Relaxed structures from a DFT study of Mg on Si's site at the 90° Shockley partial in Si (Fd-3m)

They can include metastable forms and reference structures, such as a clean host or a free molecule. Learned potentials proposed many of the starting structures, and made any amorphous part.

The defect in the dipole's cell (MgSi575, charge +1, net moment 1 μB), relaxed in r2SCAN:
576
Lattice="18.8602 -18.9094 0.0129 21.0645 18.9094 -0.0214 0 0 15.3992" pbc="T T T"
Si 19.632 -16.151 0.031
Si 21.823 -15.355 0.026
Si 15.067 -12.987 0.023
Si 21.728 -13.001 0.017
Si 17.291 -12.199 0.023
Si 23.914 -12.182 0.011
Si 10.554 -9.846 0.02
Si 17.262 -9.831 0.015
Si 23.879 -9.846 0.004
Si 19.488 -9.052 0.011
Si 19.521 -6.69 0.009
Si 28.29 -6.04 -0.001
Si 8.258 -5.878 0.014
Si 15.075 -5.887 0.006
Si 21.751 -5.907 0.002
Si 34.73 -3.564 0.036
Si 8.182 -3.506 0.003
Si 15.175 -3.521 0.003
Si 21.86 -3.548 0.001
Si 3.668 -2.757 0.029
Si 17.451 -2.75 0.001
Si 17.759 -0.402 0.01
Si 33.992 2.74 0.03
Si 7.34 2.789 0.004
Si 20.277 2.752 0.001
Si 13.752 2.895 0.013
Si 29.405 3.408 0.035
Si 22.529 3.544 -0.001
Si 15.962 3.607 0.002
Si 36.216 3.554 0.014
Si 29.388 5.821 0.028
Si 16.02 5.943 0.005
Si 22.628 5.904 0.001
Si 18.229 6.717 0
Si 24.874 6.677 0.004
Si 31.623 6.665 0.008
Si 24.898 9.046 0.004
Si 18.244 9.066 0.007
Si 13.842 9.829 0.019
Si 27.132 9.83 0.016
Si 20.453 9.854 0.001
Si 13.803 12.168 0.047
Si 20.411 12.212 0.005
Si 27.102 12.207 0.006
Si 15.981 12.99 0.015
Si 22.623 12.997 0.002
Si 22.521 15.356 0.007
Si 18.049 16.152 0.023
Si 30.496 -2.932 0.052
Si 3.335 -0.399 0.093
Si 36.545 -0.406 0.066
Si 1.066 0.396 0.05
Si 7.628 0.427 0.078
Si 34.251 0.369 0.084
Si 13.357 0.614 0.26
Si 11.141 0.616 1.254
Si 11.721 -3.418 1.808
Si 23.368 0.387 1.849
Si 10.583 2.866 1.759
Si 18.42 -12.984 1.945
Si 25.021 -12.966 1.923
Si 13.92 -12.22 1.95
Si 20.628 -12.2 1.94
Si 13.905 -9.835 1.936
Si 20.595 -9.843 1.934
Si 27.182 -9.831 1.903
Si 22.804 -9.051 1.932
Si 29.402 -9.112 1.923
Si 9.435 -9.03 1.947
Si 16.143 -9.046 1.942
Si 29.385 -6.793 1.923
Si 16.174 -6.672 1.941
Si 22.832 -6.7 1.928
Si 9.436 -6.627 1.934
Si 18.421 -5.899 1.935
Si 25.051 -5.933 1.917
Si 11.689 -5.816 1.872
Si 25.151 -3.581 1.915
Si 18.529 -3.536 1.935
Si 27.387 -2.862 1.923
Si 14.061 -2.695 1.907
Si 20.783 -2.749 1.922
Si 27.866 -0.535 1.903
Si 21.081 -0.4 1.903
Si 37.677 0.413 1.938
Si 23.652 2.739 1.905
Si 4.072 2.759 1.941
Si 16.978 2.759 1.931
Si 25.95 3.482 1.899
Si 6.226 3.602 1.908
Si 19.205 3.551 1.926
Si 12.718 3.728 1.917
Si 19.303 5.908 1.925
Si 26.007 5.863 1.913
Si 32.748 5.863 1.938
Si 12.738 6.036 1.926
Si 14.952 6.741 1.929
Si 21.528 6.7 1.923
Si 8.342 6.757 1.861
Si 28.275 9.031 1.937
Si 14.949 9.071 1.938
Si 21.556 9.061 1.926
Si 23.782 9.847 1.926
Si 17.145 9.861 1.928
Si 17.097 12.209 1.931
Si 23.751 12.213 1.928
Si 19.294 12.997 1.929
Si 25.975 13.01 1.93
Si 19.183 15.349 1.929
Si 21.375 16.146 1.927
Si 21.054 18.504 1.938
Si 16.314 -16.134 1.957
Si 18.519 -15.342 1.955
Si 31.56 -5.977 1.992
Si 31.482 -3.634 2.033
Si 4.825 -3.533 1.956
Si 33.625 -2.777 1.972
Si 7.051 -2.705 1.961
Si 33.019 -0.478 1.974
Si 14.539 -0.368 2.006
Si 4.469 0.412 2.011
Si 16.759 0.405 1.955
Si 30.534 2.622 2.016
Si 32.799 3.471 1.956
Si 28.268 6.628 1.955
Si 6.784 -0.34 2.112
Si 30.505 0.252 2.48
Si 11.238 -0.339 3.464
Si 26.662 0.36 3.725
Si 9.472 3.677 3.696
Si 26.089 -9.08 3.836
Si 26.093 -6.753 3.846
Si 12.795 -6.619 3.828
Si 21.752 -5.902 3.85
Si 21.864 -3.546 3.841
Si 24.099 -2.764 3.83
Si 10.658 -2.644 3.756
Si 24.399 -0.417 3.774
Si 36.585 -0.404 3.831
Si 34.296 0.385 3.787
Si 27.046 2.697 3.848
Si 13.693 2.784 3.823
Si 20.289 2.752 3.843
Si 22.543 3.54 3.829
Si 22.639 5.905 3.839
Si 9.452 6.001 3.763
Si 18.211 6.696 3.847
Si 24.887 6.68 3.833
Si 11.646 6.765 3.849
Si 18.234 9.049 3.847
Si 24.915 9.059 3.842
Si 27.145 12.256 3.849
Si 22.505 15.345 3.849
Si 18.075 16.153 3.849
Si 19.641 -16.144 3.88
Si 21.83 -15.344 3.877
Si 15.077 -12.987 3.872
Si 21.732 -12.993 3.866
Si 17.298 -12.199 3.87
Si 23.926 -12.2 3.858
Si 10.551 -9.851 3.871
Si 23.889 -9.857 3.854
Si 17.269 -9.835 3.863
Si 19.493 -9.053 3.859
Si 12.781 -9.017 3.853
Si 19.527 -6.693 3.854
Si 28.309 -6.061 3.854
Si 15.058 -5.861 3.864
Si 8.32 -5.797 3.867
Si 28.331 -3.756 3.865
Si 34.763 -3.574 3.875
Si 15.133 -3.485 3.867
Si 8.307 -3.383 3.858
Si 3.644 -2.764 3.87
Si 17.429 -2.737 3.86
Si 3.319 -0.405 3.88
Si 17.74 -0.389 3.912
Si 1.082 0.405 3.861
Si 13.438 0.427 3.899
Si 20.016 0.4 3.855
Si 34.015 2.747 3.867
Si 7.296 2.89 3.859
Si 29.383 3.389 3.942
Si 15.91 3.556 3.85
Si 36.233 3.559 3.862
Si 29.383 5.807 3.898
Si 15.998 5.909 3.852
Si 31.619 6.658 3.867
Si 11.638 9.084 3.854
Si 13.849 9.829 3.863
Si 20.443 9.843 3.85
Si 27.153 9.862 3.852
Si 13.82 12.159 3.881
Si 20.404 12.2 3.851
Si 15.996 12.985 3.858
Si 22.612 12.988 3.85
Si 30.457 -2.88 4.03
Si 7.7 0.6 4.128
Si 29.977 -0.634 4.64
Si 9.905 0.604 5.127
Si 27.733 -0.614 5.538
Si 10.449 2.847 5.629
Si 11.71 -3.426 5.741
Si 23.357 0.399 5.72
Si 8.358 6.74 5.713
Si 16.309 -16.143 5.81
Si 18.515 -15.349 5.808
Si 18.417 -12.99 5.799
Si 25.023 -12.949 5.796
Si 13.947 -12.192 5.795
Si 20.626 -12.204 5.793
Si 13.919 -9.817 5.777
Si 20.59 -9.848 5.787
Si 27.195 -9.837 5.756
Si 22.798 -9.06 5.778
Si 29.402 -9.077 5.79
Si 9.43 -9.035 5.795
Si 16.154 -9.038 5.785
Si 29.402 -6.755 5.799
Si 16.184 -6.671 5.778
Si 22.819 -6.713 5.777
Si 9.432 -6.635 5.79
Si 31.604 -6.007 5.835
Si 18.429 -5.899 5.777
Si 25.03 -5.945 5.768
Si 11.681 -5.823 5.766
Si 25.095 -3.608 5.769
Si 4.809 -3.548 5.785
Si 18.541 -3.54 5.771
Si 27.305 -2.897 5.759
Si 33.706 -2.782 5.812
Si 7.021 -2.706 5.775
Si 14.022 -2.69 5.816
Si 20.794 -2.746 5.765
Si 21.103 -0.399 5.759
Si 33.46 -0.413 5.796
Si 4.308 0.407 5.831
Si 16.605 0.41 5.837
Si 37.7 0.406 5.752
Si 4.077 2.771 5.789
Si 16.967 2.753 5.775
Si 23.627 2.751 5.758
Si 19.202 3.543 5.765
Si 25.903 3.518 5.753
Si 32.871 3.529 5.811
Si 6.236 3.626 5.803
Si 12.664 3.579 5.751
Si 12.708 5.924 5.758
Si 19.302 5.904 5.769
Si 25.988 5.888 5.765
Si 32.79 5.901 5.789
Si 14.919 6.699 5.774
Si 21.53 6.69 5.765
Si 28.243 6.658 5.791
Si 14.935 9.041 5.784
Si 28.264 9.049 5.779
Si 21.556 9.052 5.77
Si 17.14 9.829 5.771
Si 23.782 9.834 5.769
Si 17.106 12.175 5.768
Si 23.746 12.2 5.77
Si 19.296 12.991 5.776
Si 25.966 12.997 5.771
Si 19.194 15.348 5.774
Si 21.387 16.148 5.776
Si 21.1 18.512 5.77
Si 31.587 -3.685 5.892
Si 6.52 -0.373 5.888
Si 14.279 -0.331 5.942
Si 30.656 2.678 5.89
Si 31.289 0.384 6.244
Si 9.808 -0.372 7.316
Si 26.752 0.341 7.514
Si 10.405 -2.678 7.6
Si 24.448 -0.41 7.617
Si 9.466 3.668 7.588
Si 9.444 5.99 7.638
Si 19.644 -16.146 7.732
Si 21.832 -15.347 7.727
Si 15.076 -12.985 7.725
Si 21.739 -12.99 7.717
Si 17.297 -12.194 7.724
Si 23.925 -12.164 7.712
Si 10.551 -9.85 7.721
Si 17.264 -9.829 7.715
Si 23.899 -9.823 7.705
Si 12.787 -9.04 7.702
Si 19.489 -9.048 7.711
Si 26.107 -9.045 7.679
Si 12.816 -6.655 7.677
Si 19.52 -6.687 7.707
Si 26.127 -6.705 7.691
Si 8.254 -5.876 7.713
Si 15.073 -5.887 7.704
Si 21.747 -5.9 7.7
Si 28.34 -5.941 7.712
Si 28.389 -3.595 7.718
Si 34.807 -3.631 7.705
Si 8.178 -3.504 7.704
Si 15.174 -3.521 7.701
Si 21.853 -3.541 7.697
Si 3.669 -2.758 7.727
Si 24.086 -2.753 7.685
Si 17.45 -2.749 7.696
Si 17.764 -0.401 7.7
Si 36.731 -0.406 7.711
Si 20.01 0.402 7.672
Si 34.527 0.38 7.693
Si 27.034 2.699 7.653
Si 34.025 2.718 7.739
Si 7.338 2.787 7.705
Si 20.276 2.753 7.693
Si 13.755 2.892 7.711
Si 29.339 3.446 7.727
Si 22.527 3.543 7.686
Si 15.965 3.606 7.699
Si 36.233 3.56 7.724
Si 29.367 5.842 7.712
Si 16.023 5.942 7.698
Si 22.626 5.903 7.694
Si 11.649 6.73 7.678
Si 18.233 6.716 7.697
Si 24.871 6.676 7.694
Si 31.613 6.659 7.707
Si 24.894 9.046 7.699
Si 11.647 9.051 7.684
Si 18.247 9.064 7.7
Si 13.852 9.816 7.716
Si 27.127 9.834 7.705
Si 20.457 9.85 7.697
Si 13.83 12.147 7.745
Si 20.415 12.206 7.7
Si 27.098 12.21 7.7
Si 16.019 12.943 7.697
Si 22.625 12.993 7.7
Si 22.522 15.353 7.702
Si 18.102 16.138 7.709
Si 30.6 -2.857 7.843
Si 3.343 -0.399 7.794
Si 1.082 0.4 7.753
Si 7.62 0.425 7.781
Si 13.361 0.611 7.959
Si 31.159 -0.622 8.382
Si 11.144 0.613 8.952
Si 33.337 -0.604 9.441
Si 11.722 -3.416 9.507
Si 27.582 -0.437 9.539
Si 23.327 0.394 9.549
Si 10.585 2.862 9.458
Si 18.424 -12.984 9.646
Si 25.023 -12.966 9.622
Si 13.898 -12.245 9.646
Si 20.631 -12.197 9.64
Si 13.894 -9.852 9.634
Si 20.596 -9.841 9.632
Si 27.186 -9.83 9.599
Si 16.134 -9.055 9.641
Si 29.404 -9.109 9.616
Si 9.431 -9.026 9.645
Si 22.804 -9.046 9.63
Si 29.399 -6.791 9.618
Si 16.167 -6.679 9.64
Si 22.83 -6.695 9.624
Si 9.434 -6.624 9.633
Si 18.414 -5.902 9.633
Si 25.044 -5.918 9.613
Si 11.688 -5.814 9.571
Si 25.132 -3.566 9.609
Si 18.521 -3.538 9.633
Si 33.746 -2.898 9.648
Si 27.345 -2.795 9.633
Si 14.064 -2.694 9.606
Si 20.771 -2.748 9.619
Si 21.058 -0.397 9.603
Si 23.628 2.743 9.606
Si 4.072 2.758 9.643
Si 16.983 2.761 9.63
Si 32.734 3.394 9.643
Si 25.917 3.496 9.599
Si 6.225 3.602 9.609
Si 19.21 3.551 9.627
Si 12.721 3.723 9.616
Si 32.723 5.812 9.629
Si 19.304 5.909 9.626
Si 25.993 5.874 9.614
Si 12.743 6.029 9.623
Si 14.958 6.73 9.626
Si 21.531 6.697 9.624
Si 28.248 6.655 9.642
Si 8.342 6.757 9.558
Si 28.265 9.048 9.63
Si 14.96 9.056 9.634
Si 21.555 9.059 9.628
Si 17.155 9.849 9.629
Si 23.782 9.843 9.627
Si 17.115 12.193 9.635
Si 23.748 12.21 9.631
Si 19.307 12.989 9.63
Si 25.972 13.007 9.631
Si 19.202 15.339 9.634
Si 21.389 16.143 9.631
Si 16.329 -16.139 9.66
Si 18.529 -15.341 9.657
Si 31.593 -6.031 9.702
Si 4.82 -3.535 9.659
Si 7.047 -2.706 9.663
Si 14.548 -0.368 9.706
Si 4.457 0.41 9.722
Si 16.772 0.405 9.654
Si 37.717 0.411 9.655
Si 30.382 2.656 9.706
Si 21.081 18.503 9.651
Si 31.578 -3.709 9.763
Si 6.776 -0.341 9.817
Si 29.758 0.353 9.927
Si 11.242 -0.339 11.163
Si 34.267 0.345 11.447
Si 26.517 0.38 11.446
Si 9.472 3.673 11.393
Si 23.886 -9.859 11.55
Si 26.086 -9.082 11.529
Si 12.779 -9.018 11.549
Si 26.087 -6.755 11.534
Si 12.795 -6.62 11.526
Si 28.301 -6.055 11.533
Si 21.741 -5.907 11.546
Si 28.324 -3.747 11.531
Si 21.846 -3.55 11.539
Si 24.07 -2.764 11.529
Si 10.659 -2.644 11.455
Si 24.306 -0.408 11.507
Si 36.564 -0.413 11.52
Si 33.99 2.714 11.543
Si 13.696 2.783 11.524
Si 22.543 3.539 11.542
Si 36.212 3.541 11.548
Si 22.639 5.904 11.546
Si 9.452 5.997 11.459
Si 24.887 6.679 11.545
Si 11.646 6.758 11.543
Si 11.64 9.075 11.544
Si 24.914 9.058 11.549
Si 19.639 -16.147 11.585
Si 21.828 -15.347 11.579
Si 15.066 -13.001 11.565
Si 21.729 -12.996 11.566
Si 17.289 -12.208 11.566
Si 23.923 -12.202 11.556
Si 10.55 -9.853 11.564
Si 17.262 -9.843 11.56
Si 19.487 -9.059 11.556
Si 19.518 -6.698 11.551
Si 15.058 -5.862 11.563
Si 8.32 -5.797 11.568
Si 34.8 -3.609 11.603
Si 15.134 -3.485 11.568
Si 8.306 -3.383 11.558
Si 3.64 -2.767 11.579
Si 17.43 -2.737 11.563
Si 3.305 -0.408 11.598
Si 17.746 -0.388 11.62
Si 1.06 0.399 11.595
Si 13.443 0.427 11.598
Si 20.024 0.4 11.572
Si 26.995 2.711 11.558
Si 20.29 2.753 11.552
Si 7.296 2.887 11.558
Si 29.311 3.477 11.624
Si 15.914 3.555 11.552
Si 16 5.908 11.555
Si 29.354 5.86 11.592
Si 18.213 6.697 11.553
Si 31.611 6.654 11.556
Si 18.233 9.052 11.558
Si 13.86 9.796 11.564
Si 20.444 9.843 11.556
Si 27.152 9.861 11.557
Si 13.842 12.116 11.588
Si 20.402 12.201 11.562
Si 27.144 12.255 11.552
Si 16.012 12.957 11.569
Si 22.611 12.987 11.557
Si 22.5 15.345 11.561
Si 18.094 16.148 11.557
Si 30.459 -2.884 11.674
Si 7.7 0.598 11.828
Si 29.908 -0.614 12.078
Si 9.909 0.604 12.824
Si 27.708 -0.661 13.156
Si 10.45 2.848 13.328
Si 27.188 -9.845 13.448
Si 11.712 -3.427 13.44
Si 27.284 -2.942 13.444
Si 8.356 6.733 13.408
Si 16.284 -16.152 13.505
Si 18.498 -15.36 13.505
Si 18.405 -13 13.496
Si 25.019 -12.953 13.494
Si 13.947 -12.189 13.488
Si 20.616 -12.214 13.491
Si 20.58 -9.858 13.484
Si 13.919 -9.814 13.473
Si 22.788 -9.072 13.474
Si 29.398 -9.092 13.476
Si 9.432 -9.037 13.492
Si 16.154 -9.038 13.483
Si 29.388 -6.773 13.476
Si 16.184 -6.671 13.478
Si 22.805 -6.725 13.47
Si 9.433 -6.636 13.488
Si 25.014 -5.966 13.457
Si 31.595 -6.033 13.508
Si 18.429 -5.9 13.478
Si 11.682 -5.823 13.465
Si 4.81 -3.55 13.49
Si 25.075 -3.63 13.451
Si 18.54 -3.541 13.475
Si 33.655 -2.792 13.493
Si 7.022 -2.707 13.476
Si 14.023 -2.69 13.516
Si 20.793 -2.749 13.472
Si 21.101 -0.402 13.493
Si 33.378 -0.427 13.467
Si 4.311 0.405 13.536
Si 16.606 0.411 13.542
Si 23.355 0.398 13.475
Si 37.593 0.387 13.496
Si 30.631 2.749 13.492
Si 4.076 2.769 13.49
Si 16.967 2.753 13.48
Si 23.628 2.75 13.479
Si 19.202 3.543 13.472
Si 25.907 3.514 13.484
Si 32.865 3.543 13.484
Si 6.235 3.622 13.502
Si 12.665 3.581 13.45
Si 12.708 5.926 13.457
Si 19.302 5.904 13.475
Si 25.99 5.886 13.482
Si 32.79 5.912 13.479
Si 14.92 6.696 13.48
Si 21.531 6.691 13.471
Si 28.244 6.661 13.513
Si 14.935 9.037 13.496
Si 28.264 9.05 13.491
Si 21.556 9.052 13.476
Si 17.136 9.837 13.486
Si 23.782 9.835 13.475
Si 17.095 12.187 13.499
Si 23.746 12.201 13.475
Si 19.287 12.999 13.487
Si 25.968 12.995 13.476
Si 19.179 15.358 13.497
Si 21.375 16.15 13.491
Si 21.032 18.508 13.498
Si 31.54 -3.715 13.553
Si 6.522 -0.374 13.591
Si 14.28 -0.33 13.645
Si 31.244 0.483 13.576
Si 9.813 -0.372 15.012
Si 10.408 -2.678 15.299
Mg 29.741 -0.485 15.348
Si 24.513 -0.444 15.344
Si 26.883 0.298 15.258
Si 9.467 3.671 15.286
Si 9.442 5.994 15.338
Si 26.085 -9.084 15.376
Si 12.791 -9.038 15.401
Si 26.083 -6.757 15.383
Si 12.818 -6.654 15.376
Si 28.344 -3.726 15.383
Si 24.103 -2.777 15.388
Si 20.003 0.402 15.39
Si 27.089 2.675 15.365
Si 11.648 6.735 15.377
Si 11.639 9.058 15.382
